Relaxed surfaces of Sc5GeS4 (I4/m)

Miller indices refer to the conventional cell with roughly a = 8.4 Å, c = 5.3 Å. A slab's termination, or an adsorbate's site, needn't be the most stable one. Unless it was free, the lattice is the bulk crystal's, which may come from another functional.

A (001) slab with GeS4Sc3 beyond the crystal's formula (Ge8S32Sc38), relaxed in r2SCAN:
78
Lattice="8.351 0 0 0 16.7019 0 0 0 22.8041" pbc="T T F"
Ge 4.178 12.519 7.177
Ge 4.173 4.18 7.271
S 5.712 0.878 7.418
S 0.832 2.648 7.418
S 7.52 5.858 7.413
S 2.504 7.546 7.396
S 5.845 9.146 7.39
S 0.829 10.836 7.391
S 7.522 14.055 7.396
S 2.642 15.831 7.409
Sc 3.267 1.67 7.615
Sc 6.662 3.277 7.626
Sc 0 8.346 7.639
Sc 3.343 10.045 7.631
Sc 6.661 11.673 7.616
Sc 1.694 13.429 7.59
Sc 5.087 15.039 7.588
Sc 1.687 5.027 7.656
Sc 5.007 6.652 7.66
Ge 0.002 0.004 9.943
Sc 4.184 12.52 10.001
Sc 7.549 14.22 10.047
Sc 2.478 15.878 10.038
Sc 5.87 0.825 10.054
S 3.339 1.672 10.125
Sc 0.812 2.484 10.059
S 6.675 3.349 10.13
Sc 4.169 4.18 10.105
Sc 7.492 5.845 10.107
Sc 2.518 7.521 10.116
Sc 5.832 9.182 10.101
S 3.348 10.017 10.116
Sc 0.844 10.86 10.099
S 6.692 11.691 10.108
S 1.68 13.356 10.084
S 5.018 15.032 10.088
S 1.656 5.01 10.155
S 4.997 6.682 10.154
Ge 8.348 8.349 10.166
Ge 4.178 12.528 12.638
S 7.53 14.196 12.65
S 2.519 15.867 12.649
S 5.852 0.826 12.674
Sc 3.363 1.691 12.745
S 0.837 2.503 12.679
S 7.509 5.846 12.716
S 2.496 7.521 12.721
S 5.835 9.187 12.696
Sc 3.331 10.018 12.705
S 0.828 10.861 12.689
Sc 6.694 11.696 12.703
Sc 1.657 13.357 12.688
Sc 5.034 15.032 12.697
Sc 0.006 16.697 12.699
Sc 6.657 3.351 12.75
Sc 1.697 4.999 12.767
Sc 4.977 6.657 12.757
Sc 8.343 8.358 12.803
Ge 4.173 4.171 12.861
Sc 7.519 14.225 15.144
Sc 2.489 15.85 15.149
Sc 5.864 0.899 15.178
Sc 0.909 2.506 15.189
Sc 7.439 5.838 15.216
Sc 2.481 7.448 15.214
Sc 5.865 9.204 15.188
Sc 0.833 10.833 15.173
Sc 4.176 12.532 15.166
S 3.344 1.527 15.386
S 6.814 3.298 15.386
S 1.534 5.046 15.395
S 5.005 6.822 15.408
S 3.347 10.042 15.413
S 6.681 11.731 15.414
S 1.671 13.331 15.408
S 5.006 15.02 15.391
Ge 0.003 16.697 15.533
Ge 8.348 8.358 15.627

A (001) slab with S8Sc10 beyond the crystal's formula (Ge6S32Sc40), relaxed in r2SCAN:
78
Lattice="8.351 0 0 0 16.7019 0 0 0 22.8041" pbc="T T F"
Ge 4.174 12.52 7.158
S 5.804 0.908 7.321
S 2.541 7.445 7.348
S 0.89 2.557 7.358
S 7.458 5.802 7.379
S 5.847 9.149 7.409
S 0.817 10.834 7.372
S 7.53 14.211 7.351
S 2.502 15.898 7.379
Sc 8.344 0.046 7.583
Sc 0.004 8.304 7.623
Sc 3.326 10.016 7.626
Sc 6.655 11.671 7.615
Sc 1.694 13.368 7.611
Sc 5.018 15.028 7.599
Sc 3.297 1.621 7.677
Sc 6.781 3.301 7.689
Sc 1.56 5.058 7.692
Sc 5.047 6.725 7.703
Sc 4.168 12.528 10.007
Ge 8.348 0.009 10.112
Sc 5.837 0.863 10.085
S 3.345 1.671 10.125
Sc 0.839 2.522 10.101
S 6.685 3.35 10.146
Sc 4.183 4.176 10.083
S 1.668 5.003 10.144
Sc 7.501 5.828 10.125
Sc 2.517 7.493 10.112
Sc 5.837 9.178 10.118
S 3.35 10.01 10.11
Sc 0.855 10.846 10.103
S 6.69 11.695 10.092
S 1.657 13.354 10.093
Sc 7.505 14.205 10.079
S 5.002 15.043 10.079
Sc 2.509 15.869 10.088
S 5.005 6.68 10.155
Ge 0.002 8.341 10.159
Ge 4.173 12.536 12.645
S 7.522 14.197 12.649
Sc 8.344 0 12.721
S 5.841 0.826 12.658
Sc 3.337 1.653 12.703
S 0.831 2.504 12.679
Sc 6.689 3.312 12.719
Ge 4.179 4.166 12.692
Sc 1.666 5.009 12.716
S 7.524 5.834 12.725
Sc 5.021 6.672 12.725
S 2.518 7.524 12.711
S 5.837 9.182 12.712
Sc 3.321 10.031 12.701
S 0.826 10.868 12.694
Sc 6.69 11.699 12.686
Sc 1.658 13.384 12.692
Sc 5.025 15.05 12.679
S 2.508 15.875 12.66
Sc 0.007 8.349 12.797
Sc 5.746 0.874 15.115
Sc 0.878 2.554 15.127
Sc 7.479 14.152 15.101
Sc 2.615 15.819 15.112
Sc 4.183 4.129 15.221
Sc 7.509 5.85 15.205
Sc 2.481 7.509 15.193
Sc 5.871 9.206 15.189
Sc 0.849 10.862 15.178
Sc 4.171 12.574 15.181
S 3.286 1.619 15.446
S 1.673 4.98 15.425
S 3.359 10.043 15.432
S 6.68 11.729 15.395
S 5.069 15.075 15.425
S 6.722 3.268 15.483
S 4.997 6.667 15.453
S 1.635 13.432 15.456
Ge 0.001 8.357 15.647
